Relaxed structures: amorphous Sn64Zn22Ge14 oxide

A learned potential made each cell by melting and quenching, and DFT then relaxed it at 0 K.

A cell of the glass, with its volume free (Ge5O64Sn23Zn8), relaxed in r2SCAN+rVV10:
100
Lattice="10.8381 0 0 0 10.8381 0 0 0 10.8381" pbc="T T T"
Sn 3.4 10.678 0.025
Ge 0.139 0.209 0.069
O 3.433 3.489 0.147
O 8.709 6.318 0.244
Sn 6.655 9.156 0.295
Ge 8.881 4.506 0.39
O 8.644 9.038 0.579
O 1.223 6.09 0.689
Zn 7.977 0.937 0.801
O 4.546 6.042 0.767
O 2.16 9.293 0.896
O 10.265 3.922 1.239
O 7.321 4.409 1.172
O 6.625 10.671 1.729
O 5.36 2.738 1.754
O 0.047 8.081 1.774
O 10.741 0.07 1.864
O 3.525 0.781 1.889
Sn 8.862 7.747 2.017
Sn 3.171 2.956 2.09
O 6.68 7.911 2.082
O 1.301 2.371 2.251
Zn 5.217 6.481 2.432
O 8.497 2.047 2.463
Sn 0.451 5.137 2.457
O 2.501 4.799 2.673
Sn 1.188 9.436 2.652
Sn 6.979 3.355 2.83
O 9.492 6.117 2.882
Sn 10.458 1.867 3.153
O 8.785 9.148 3.542
Sn 6.837 9.687 3.474
O 5.836 4.896 3.626
O 10.589 3.754 3.945
O 4.856 9.933 3.93
O 1.586 0.022 4.037
Sn 3.518 0.549 3.959
O 3.847 2.499 3.99
O 2.357 8.441 3.976
Zn 2.791 6.354 4.144
O 4.569 6.975 4.282
O 0.888 6.019 4.364
O 6.622 2.815 4.718
O 9.97 0.956 4.835
Zn 6.685 6.363 4.928
Zn 9.991 6.857 4.865
O 7.435 0.106 4.981
O 6.634 8.331 4.974
O 10.765 8.678 5.104
Sn 4.789 3.874 5.271
O 8.443 5.986 5.393
Sn 1.06 4.244 5.456
O 3.016 4.774 5.547
Sn 4.72 8.563 5.519
Sn 9.289 10.06 5.494
O 1.369 2.292 5.598
Sn 1.702 9.392 5.738
O 3.419 10.694 5.946
Sn 6.99 1.612 6.281
O 5.739 5.281 6.432
O 4.983 2.356 6.603
Zn 8.7 4.709 6.684
O 3.013 8.128 6.667
O 10.672 4.906 6.843
O 8.63 8.86 6.94
O 0.569 10.587 6.89
Ge 0.93 1.462 7.065
O 5.901 0.17 7.247
O 7.893 3.113 7.297
O 5.511 8.52 7.434
O 8.431 0.627 7.511
Sn 4.112 0.863 7.756
O 2.43 1.848 7.965
Sn 7.254 9.712 8.052
O 10.751 2.286 8.209
Ge 5.871 5.394 8.185
O 7.639 5.745 8.339
Zn 0.127 5.069 8.729
Sn 3.928 8.259 8.672
O 3.199 10.135 8.782
Sn 8.842 2.17 8.863
O 5.438 3.897 8.926
O 4.561 6.346 8.88
O 10.284 6.983 9.122
O 1.875 4.576 9.221
Ge 8.538 6.893 9.39
O 7.229 8.042 9.399
O 9.345 4.099 9.566
O 2.353 7.39 9.574
Zn 1.936 2.726 9.667
O 4.513 1.274 9.833
O 7.023 10.602 9.803
O 0.097 9.615 9.919
O 7.379 2.35 10.324
O 9.604 1.204 10.525
Sn 3.019 5.597 10.515
O 1.683 1.015 10.57
Sn 5.483 2.894 10.59
Sn 0.734 7.899 10.646
O 4.705 9.051 10.59

A cell of the glass, with its volume free (Ge5O64Sn23Zn8), relaxed in r2SCAN+rVV10:
100
Lattice="10.6977 0 0 0 10.6977 0 0 0 10.6977" pbc="T T T"
O 0.868 4.792 0.031
Ge 0.027 3.24 0.059
O 3.804 8.759 0.337
O 0.796 1.706 0.607
O 8.253 1.452 0.689
O 8.791 8.601 0.919
O 3.056 6.242 1.002
O 3.193 3.362 1.187
O 9.491 3.926 1.202
O 6.392 6.264 1.184
Ge 7.87 3.089 1.324
O 3.355 0.787 1.385
Zn 4.727 7.21 1.405
O 5.942 9.43 1.511
O 1.539 9.614 1.482
Sn 7.814 10.266 1.538
Zn 4.888 2.127 1.613
Sn 1.186 6.543 1.749
Ge 3.332 9.774 1.714
O 6.302 3.326 2.023
Sn 8.14 7.01 1.995
Sn 0.648 0.506 2.329
O 10.044 6.539 2.547
O 9.451 0.174 2.717
O 1.093 4.715 2.774
O 6.907 0.464 3.159
O 8.626 2.84 3.164
Sn 2.759 3.603 3.177
O 7.895 5.408 3.216
O 1.41 2.059 3.332
Zn 5.991 4.797 3.263
O 7.699 8.457 3.337
Sn 9.777 4.57 3.365
O 3.998 5.171 3.44
O 5.187 7.442 3.365
O 3.826 9.749 3.363
O 4.33 2.315 3.524
O 1.966 7.405 3.52
Sn 5.8 9.406 3.575
O 1.09 10.403 4.17
Sn 8.396 1.252 4.39
Sn 3.732 6.846 4.525
Sn 1.214 8.612 5.028
O 10.172 1.912 5.198
O 5.888 4.277 5.226
O 10.317 4.791 5.242
Sn 1.485 1.462 5.327
O 2.731 3.315 5.291
Zn 7.878 8.219 5.278
Sn 4.699 2.497 5.476
O 9.953 8.178 5.519
O 6.049 9.117 5.536
O 6.354 1.351 5.558
O 8.448 10.356 5.599
O 3.144 8.554 5.693
O 3.307 0.771 6.012
O 7.961 6.317 6.113
O 8.196 3.329 6.242
Ge 7.161 4.737 6.35
O 4.008 6.094 6.343
O 1.314 6.836 6.303
Sn 10.017 6.32 6.528
O 1.074 9.924 6.708
Sn 6.612 10.567 6.893
O 1.158 2.368 7.119
Sn 9.974 2.991 7.069
Sn 9.829 9.757 7.215
O 4.477 2.913 7.443
Zn 2.602 3.646 7.427
Ge 2.748 6.745 7.379
Sn 3.148 9.947 7.357
O 9.429 1.039 7.55
O 7.901 9.196 7.684
O 10.167 4.88 7.915
O 6.692 4.722 8.055
O 5.023 10.094 8.078
O 9.914 7.632 8.16
O 6.982 1.48 8.325
O 2.865 8.173 8.381
O 2.415 5.412 8.463
Sn 5.785 2.988 8.97
O 2.375 10.589 9.2
Sn 8.636 0.965 9.405
O 9.809 2.694 9.374
O 2.276 3.084 9.378
O 6.478 7.629 9.439
O 9.856 9.956 9.361
Zn 10.494 6.081 9.527
Sn 8.437 8.364 9.567
O 4.894 4.729 9.84
Sn 6.739 5.686 9.939
Zn 5.477 9.332 9.937
Zn 1.834 8.821 10.063
O 7.35 10.156 10.142
Sn 2.822 1.479 10.299
O 4.847 1.765 10.253
O 7.298 3.692 10.326
O 8.651 6.355 10.325
Sn 2.969 4.734 10.377
O 0.725 7.411 10.696

A cell of the glass, with its volume free (Ge5O64Sn23Zn8), relaxed in r2SCAN+rVV10:
100
Lattice="10.6421 0 0 0 10.6421 0 0 0 10.6421" pbc="T T T"
Sn 1.273 5.224 0.15
Sn 8.935 3.651 0.17
Ge 7.283 1.217 0.364
O 5.431 1.375 0.55
O 9.363 5.607 0.514
Sn 6.026 8.741 0.488
O 8.988 1.716 0.714
O 4.627 7.181 0.746
O 0.407 10.455 0.655
O 7.213 7.01 0.942
Ge 1.957 0.575 0.981
Zn 2.823 8.181 0.999
O 7.422 10.125 1.102
O 0.897 7.173 1.227
Sn 10.17 8.874 1.515
O 2.84 9.996 1.847
O 1.35 1.932 1.945
Zn 5.251 2.638 2.049
O 7.9 4.09 2.088
O 1.577 4.854 2.109
Zn 10.125 1.393 2.283
O 4.247 4.312 2.27
Sn 8.366 6.045 2.361
O 5.35 9.458 2.434
O 7.002 1.759 2.477
Sn 4.708 6.231 2.727
O 3.104 7.371 2.804
O 8.862 7.941 2.754
Sn 2.547 3.284 2.902
O 9.161 10.461 2.871
O 3.788 1.716 3.05
Sn 6.964 10.496 3.13
Sn 1.213 6.757 3.288
O 0.573 8.747 3.344
O 6.6 6.188 3.371
O 9.597 2.721 3.527
O 10.112 5.701 3.546
Ge 7.786 2.98 3.689
Sn 3.762 10.292 3.671
O 6.006 3.422 4.313
Sn 9.415 9.2 4.41
O 1.56 3.385 4.611
O 7.37 9.2 4.591
O 5.462 0.432 4.668
O 8.222 4.393 4.816
O 4.592 5.927 4.824
O 2.224 0.122 4.9
Sn 10.291 4.082 4.869
O 4.312 8.784 4.936
O 7.684 1.59 5.007
O 1.895 6.381 5.082
Sn 6.457 5.307 5.277
O 10.137 0.104 5.556
Zn 2.201 1.947 5.811
O 10.185 8.052 5.788
Sn 5.717 2.157 5.953
O 7.515 6.853 6.017
Sn 3.489 7.172 6.009
O 3.847 2.903 6.241
Sn 5.976 9.506 6.179
O 10.238 5.451 6.379
O 10.1 2.857 6.46
Ge 9.173 6.814 6.502
Sn 1.103 9.899 6.453
Sn 8.834 1.305 6.733
O 5.936 4.418 6.984
O 7.786 10.135 6.981
O 2.221 8.398 7.113
O 5.061 0.494 7.217
O 5.02 8.1 7.251
O 1.843 0.846 7.406
O 7.185 2.368 7.442
O 3.579 5.973 7.698
Sn 3.487 4.033 7.936
O 1.594 3.432 7.953
Zn 10.423 4.386 7.981
O 10.587 9.59 8.123
O 9.164 7.249 8.197
O 9.637 1.387 8.634
Ge 6.755 3.812 8.557
Zn 3.683 8.677 8.56
O 4.947 2.928 8.83
O 8.558 4.545 8.815
Zn 8.394 9.63 8.802
Sn 0.897 1.782 8.904
Sn 0.469 7.948 9.038
O 0.638 5.969 9.073
Sn 5.096 0.901 9.218
O 7.091 0.465 9.404
O 6.289 5.413 9.401
O 6.951 8.303 9.369
Sn 7.969 6.589 9.732
Zn 4.515 5.987 9.816
O 2.275 8.259 9.816
O 4.597 9.721 9.942
O 2.487 1.232 10.077
O 3.087 4.717 10.055
O 7.135 3.016 10.231
O 0.269 3.449 10.296
O 9.539 8.366 10.338

A cell of the glass, with its volume free (Ge5O64Sn23Zn8), relaxed in r2SCAN+rVV10:
100
Lattice="10.6573 0 0 0 10.6573 0 0 0 10.6573" pbc="T T T"
Sn 8.31 0.307 0.275
O 1.389 2.322 0.268
O 6.369 10.469 0.26
O 2.472 4.639 0.512
O 9.648 4.512 0.689
O 9.164 6.988 0.722
O 6.495 7.831 0.748
Zn 0.313 7.696 0.912
Zn 1.223 0.367 0.963
O 4.117 1.049 1.044
O 8.271 2.139 0.968
Sn 3.299 2.904 0.999
Zn 10.151 2.748 1.127
Ge 5.876 5.376 1.466
O 5.114 3.776 1.615
Ge 4.936 8.288 1.596
O 4.464 6.527 1.651
O 1.196 9.252 1.742
Zn 2.48 6.05 1.841
Zn 7.963 8.355 1.907
O 8.882 10.072 1.993
Zn 6.914 2.81 2.304
O 7.395 4.983 2.303
O 0.371 1.484 2.433
Sn 9.378 5.642 2.377
O 3.754 9.362 2.463
O 0.608 6.429 2.592
O 6.16 0.994 2.916
O 2.978 2.156 2.878
O 6.081 8.499 3.112
Sn 4.249 0.539 3.233
O 10.109 3.958 3.248
O 2.486 4.687 3.382
O 8.79 7.346 3.358
Ge 1.856 9.141 3.396
Sn 9.667 0.523 3.532
O 8.388 2.14 3.792
Sn 1.467 2.974 3.943
O 5.482 5.921 4.021
O 2.457 7.632 3.994
O 0.163 9.54 4.269
O 2.488 10.564 4.293
O 6.008 3.134 4.455
Sn 1.511 5.984 4.65
Ge 5.808 7.551 4.562
O 8.305 10.303 4.795
Sn 6.833 1.285 4.861
O 0.141 1.747 4.996
Sn 9.205 8.403 4.988
Sn 9.376 3.467 5.127
Sn 4.692 4.398 5.122
O 5.092 0.37 5.233
O 3.082 2.947 5.34
O 0.66 4.253 5.447
O 0.045 6.986 5.636
O 7.33 7.658 5.582
O 8.514 5.139 5.66
O 4.687 8.182 5.749
O 3.232 5.659 5.788
Zn 1.332 0.363 5.918
O 8.088 2.276 6.318
O 5.589 5.43 6.722
Zn 4.351 10.065 6.773
O 9.582 8.755 6.922
Sn 7.406 6.15 6.966
Ge 3.193 2.567 7.064
O 2.872 0.861 7.154
O 4.837 3.144 7.216
Sn 4.068 6.883 7.245
O 0.263 0.5 7.554
Sn 0.026 7.074 7.674
O 1.955 6.513 7.76
O 3.313 8.675 7.83
O 1.967 3.293 8.172
O 6.015 7.396 8.184
Sn 8.203 2.461 8.292
O 7.618 4.476 8.345
O 8.701 6.832 8.325
Sn 9.677 9.9 8.54
O 5.392 10.357 8.457
O 8.146 0.545 8.698
Sn 5.487 4.148 8.938
O 4 5.521 8.872
O 9.974 2.886 8.965
Sn 0.945 1.665 9.058
O 0.016 5.532 9.055
O 0.466 8.544 9.05
Sn 2.003 5.241 9.342
O 6.495 2.42 9.384
Sn 2.493 8.811 9.621
Sn 6.294 8.801 9.564
O 4.061 2.785 9.739
O 2.29 0.118 9.839
Sn 5.06 0.996 9.931
Sn 8.756 5.528 9.917
O 8.328 9.063 9.857
O 10.292 0.331 10.267
O 6.514 5.284 10.417
O 4.344 8.746 10.539
O 1.993 7.104 10.624

A cell of the glass, with its volume free (Ge5O64Sn23Zn8), relaxed in r2SCAN+rVV10:
100
Lattice="10.8448 0 0 0 10.8448 0 0 0 10.8448" pbc="T T T"
Sn 10.112 5.287 0.044
Zn 2.283 8.445 0.014
Sn 7.601 10.501 0.075
O 5.326 6.582 0.479
O 9.437 10.046 0.506
O 4.19 8.887 0.627
O 4.868 1.705 0.655
Sn 1.499 3.275 0.67
O 10.306 3.366 0.661
O 1.327 1.251 0.809
Ge 4.349 10.791 0.78
O 7.787 1.583 0.894
O 2.324 6.683 0.95
Ge 6.352 2.6 1.119
O 3.274 4.171 1.188
Sn 10.183 8.402 1.24
O 6.045 10.276 1.338
O 1.156 9.183 1.482
O 10.179 6.366 1.738
Zn 9.443 2.129 1.977
Sn 5.36 8.227 2.238
O 3.452 10.823 2.264
Sn 1.499 0.064 2.528
O 1.083 4.448 2.476
O 6.354 3.505 2.554
O 7.215 7.712 2.598
Sn 2.659 5.883 2.746
O 10.462 0.599 2.902
O 9.131 4.351 3.086
O 9.822 8.608 3.187
O 4.134 7.078 3.316
Ge 10.473 5.465 3.376
O 8.497 1.875 3.692
O 1.095 6.789 3.696
O 2.091 1.582 3.911
O 5.099 9.405 3.939
Zn 1.538 3.312 4.147
O 7.615 10.299 4.105
Sn 7.573 3.518 4.206
O 3.081 4.656 4.303
Sn 8.087 8.272 4.286
O 1.54 9.831 4.421
Sn 9.399 0.387 4.639
Sn 5.852 0.238 4.737
O 9.635 6.606 4.839
O 0.335 4.582 4.875
O 7.048 5.253 4.885
Sn 0.306 8.251 4.859
O 6.136 2.204 5.062
Zn 4.708 8.155 5.38
O 9.574 9.37 5.495
Sn 2.051 0.544 5.637
O 4.068 0.594 5.719
O 6.793 7.842 5.744
O 0.105 1.245 5.818
Ge 3.297 5.13 5.97
O 8.809 3.4 6.099
O 4.601 6.257 6.17
Sn 9.9 5.046 6.294
O 8.517 0.721 6.618
Zn 5.139 2.699 6.646
Sn 6.596 6.036 6.608
O 6.202 10.38 6.648
O 3.243 3.493 6.684
O 0.738 8.206 6.819
O 3.757 8.896 6.905
O 2.059 5.802 7.08
Sn 9.826 2.056 7.422
O 0.214 3.767 7.478
O 6.261 4.222 7.503
O 8.665 6.035 7.514
O 2.344 0.43 7.625
Zn 2.412 7.781 7.723
Ge 7.611 10.453 7.708
Sn 4.349 10.646 7.748
Zn 10.659 9.456 8.02
O 8.68 9.039 8.07
O 5.014 1.636 8.213
Sn 1.985 4.114 8.313
O 6.434 6.875 8.499
O 10.621 0.595 8.585
O 9.014 2.973 8.992
O 5.617 9.759 9.045
Sn 7.392 3.958 9.077
O 7.642 0.56 9.165
O 3.791 4.416 9.182
Sn 8.332 7.347 9.153
O 3.449 7.287 9.371
O 1.247 9.328 9.447
Sn 1.514 0.484 9.599
O 2.051 2.5 9.579
Zn 4.351 2.532 9.74
Sn 5.339 8.001 9.831
O 3.464 0.104 10.051
O 1.115 4.914 10.085
O 8.266 5.457 10.135
O 10.089 7.318 10.216
O 6.104 3.607 10.499
O 7.297 8.43 10.535
Sn 3.663 5.666 10.689

A cell of the glass, with its volume free (Ge5O64Sn23Zn8), relaxed in r2SCAN+rVV10:
100
Lattice="10.8239 0 0 0 10.8239 0 0 0 10.8239" pbc="T T T"
Sn 8.032 7.33 0.15
O 3.853 10.084 0.356
O 9.763 10.622 0.46
O 2.692 2.412 0.642
O 3.985 4.529 0.628
O 6.681 8.672 0.555
O 0.731 4.104 0.788
Ge 4.397 2.818 0.987
Sn 8.788 1.5 1.058
O 8.582 3.504 1.082
O 9.742 7.755 1.121
O 7.035 5.871 1.179
O 1.541 0.453 1.627
O 5.905 3.284 1.874
O 2.969 8.228 1.933
O 4.451 1.278 2.046
O 7.31 0.686 2.102
Zn 7.002 9.616 2.106
Sn 1.051 2.569 2.157
Zn 10.661 10.426 2.183
Sn 3.29 10.473 2.266
O 10.165 1.543 2.524
O 0.682 6.35 2.579
Zn 7.471 4.588 2.67
Ge 2.12 7.134 3.063
Sn 9.946 7.463 3.129
O 0.617 8.973 3.107
O 8.698 9.152 3.136
Sn 6.012 1.747 3.19
O 5.251 9.868 3.214
O 2.676 2.789 3.286
O 2.93 5.67 3.782
O 9.042 5.756 3.778
O 0.277 3.69 3.941
O 7.526 2.775 4.02
O 6.419 5.269 4.162
O 2.666 10.663 4.183
O 2.171 7.776 4.772
Sn 2.066 3.783 4.871
O 4.7 7.405 4.926
O 6.99 8.283 4.926
Ge 5.731 9.58 4.879
O 7.109 0.059 4.995
O 5.1 1.723 5.014
Sn 1.077 9.526 4.999
Sn 8.735 9.659 5.108
O 10.359 0.04 5.216
Ge 6.285 6.605 5.165
O 10.174 8.125 5.211
Sn 9.832 4.583 5.257
Ge 3.378 6.349 5.42
Sn 3.415 0.81 5.92
Sn 7.314 2.142 5.869
O 3.651 4.584 5.895
O 1.831 2.117 6.066
O 9.3 2.814 6.133
O 0.87 5.051 6.125
O 4.631 9.905 6.171
Zn 10.729 1.421 6.614
O 8.812 5.713 6.686
O 2.004 10.172 6.652
O 6.088 6.387 6.884
Zn 9.469 7.543 7.037
O 8.395 9.2 7.03
O 6.422 3.506 7.063
O 2.97 6.846 7.104
Zn 3.269 8.74 7.107
Zn 4.378 3.635 7.495
O 7.431 1.184 7.599
O 4.283 1.52 7.659
Sn 7.293 5.255 7.964
Sn 1.517 5.724 8.031
O 0.246 7.309 8.037
O 10.153 0.271 8.274
O 2.891 4.276 8.614
Sn 8.2 10.392 8.685
O 0.349 4.275 8.893
O 3.597 9.245 8.886
O 8.312 3.817 9.041
O 6.126 10.192 8.968
Sn 6.765 2.47 9.074
O 5.755 4.312 9.209
O 2.141 1.134 9.275
Sn 4.169 0.32 9.352
O 6.858 6.676 9.409
Zn 5.742 8.454 9.539
O 8.954 8.628 9.532
Sn 1.784 3.181 9.897
Sn 0.427 0.281 9.968
Sn 10.735 7.649 10.028
O 7.884 1.165 10.098
O 9.437 6.059 10.079
O 1.734 6.71 10.068
O 5.093 1.944 10.248
O 4.497 7.179 10.318
O 10.688 2.167 10.38
Sn 9.814 4.135 10.445
O 1.106 9.245 10.359
Sn 2.925 8.306 10.626
Sn 5.485 5.555 10.782
